Relaxed surfaces of AgAu5Al (P4/mmm)

Miller indices refer to the conventional cell with roughly a = 4.2 Å, c = 7.3 Å. A slab's termination, or an adsorbate's site, needn't be the most stable one. Unless it was free, the lattice is the bulk crystal's, which may come from another functional.

A (112) slab (4 Ag, 4 Al and 20 Au atoms), relaxed in RPBE:
28
Lattice="6.062 0 0 0 9.4214 0 0 0 21.7177" pbc="T T F"
Au 1.54 3.026 7.239
Au 4.522 3.026 7.239
Ag 0 5.533 7.344
Al 0 0.869 7.387
Au 3.031 5.544 7.505
Au 1.451 8.073 7.466
Au 4.611 8.073 7.466
Au 1.535 0.997 9.492
Au 4.527 0.997 9.492
Al 3.031 8.218 9.528
Ag 3.031 3.586 9.745
Au 0 3.567 9.754
Au 1.48 6.137 9.977
Au 4.582 6.137 9.977
Au 1.551 8.475 11.74
Au 4.511 8.475 11.74
Ag 0 1.605 11.973
Au 3.031 1.624 11.963
Au 1.496 4.194 12.226
Au 4.566 4.194 12.226
Al 0 6.395 12.19
Au 0 9.069 14.213
Al 3.031 4.322 14.331
Au 1.58 6.539 14.251
Au 4.482 6.539 14.251
Ag 3.031 9.079 14.374
Au 1.491 2.166 14.478
Au 4.571 2.166 14.478

A (112) slab with CO added as an adsorbate (4 Ag, 4 Al, 20 Au, 1 C and 1 O atoms), relaxed in RPBE with the first 14 atoms held:
30
Lattice="6.062 0 0 0 9.4214 0 0 0 21.7177" pbc="T T F"
Au 1.54 3.026 5.989
Au 4.522 3.026 5.989
Al 0 0.869 6.137
Ag 0 5.533 6.094
Au 1.451 8.073 6.216
Au 4.611 8.073 6.216
Au 3.031 5.544 6.255
Au 1.535 0.997 8.242
Au 4.527 0.997 8.242
Al 3.031 8.218 8.278
Au 0 3.567 8.504
Ag 3.031 3.586 8.495
Au 1.48 6.137 8.727
Au 4.582 6.137 8.727
Au 1.545 8.491 10.469
Au 4.517 8.491 10.469
Ag 0 1.611 10.75
Au 3.031 1.642 10.829
Al 0 6.381 10.922
Au 1.491 4.177 10.955
Au 4.572 4.177 10.955
Au 0 9.032 12.908
Al 3.031 4.4 13.037
Au 1.573 6.557 12.992
Au 4.489 6.557 12.992
Ag 3.031 9.081 13.07
Au 1.588 2.203 13.383
Au 4.473 2.204 13.383
C 0 2.643 14.753
O 0 2.928 15.889

A (112) slab with CO added as an adsorbate (4 Ag, 4 Al, 20 Au, 1 C and 1 O atoms), relaxed in RPBE with the first 14 atoms held:
30
Lattice="6.062 0 0 0 9.4214 0 0 0 21.7177" pbc="T T F"
Au 1.54 3.026 5.989
Au 4.522 3.026 5.989
Al 0 0.869 6.137
Ag 0 5.533 6.094
Au 1.451 8.073 6.216
Au 4.611 8.073 6.216
Au 3.031 5.544 6.255
Au 1.535 0.997 8.242
Au 4.527 0.997 8.242
Al 3.031 8.218 8.278
Au 0 3.567 8.504
Ag 3.031 3.586 8.495
Au 1.48 6.137 8.727
Au 4.582 6.137 8.727
Au 1.547 8.496 10.475
Au 4.515 8.495 10.475
Au 3.031 1.643 10.695
Ag 6.061 1.622 10.669
Al 6.061 6.404 10.897
Au 1.502 4.225 11.013
Au 4.559 4.224 11.011
Au 1.583 6.606 12.937
Au 4.478 6.603 12.94
Au 6.061 9.097 12.938
Au 1.472 2.185 13.149
Ag 3.032 9.136 13.1
Au 4.588 2.19 13.152
Al 3.031 4.382 13.155
C 2.984 4.377 15.219
O 2.956 4.351 16.369

A (112) slab with CO added as an adsorbate (4 Ag, 4 Al, 20 Au, 1 C and 1 O atoms), relaxed in RPBE with the first 14 atoms held:
30
Lattice="6.062 0 0 0 9.4214 0 0 0 21.7177" pbc="T T F"
Au 1.54 3.026 5.989
Au 4.522 3.026 5.989
Al 0 0.869 6.137
Ag 0 5.533 6.094
Au 1.451 8.073 6.216
Au 4.611 8.073 6.216
Au 3.031 5.544 6.255
Au 1.535 0.997 8.242
Au 4.527 0.997 8.242
Al 3.031 8.218 8.278
Au 0 3.567 8.504
Ag 3.031 3.586 8.495
Au 1.48 6.137 8.727
Au 4.582 6.137 8.727
Au 1.546 8.483 10.474
Au 4.519 8.483 10.464
Au 3.066 1.636 10.738
Ag 6.049 1.605 10.673
Al 0.008 6.385 10.916
Au 1.509 4.203 10.981
Au 4.559 4.203 11.013
Au 4.474 6.612 12.936
Au 0.023 9.054 12.934
Au 1.563 6.595 13.004
Au 1.484 2.204 13.126
Al 3.009 4.429 13.11
Ag 3.02 9.129 13.096
Au 4.686 2.078 13.285
C 4.016 3.623 14.762
O 4.262 3.582 15.905
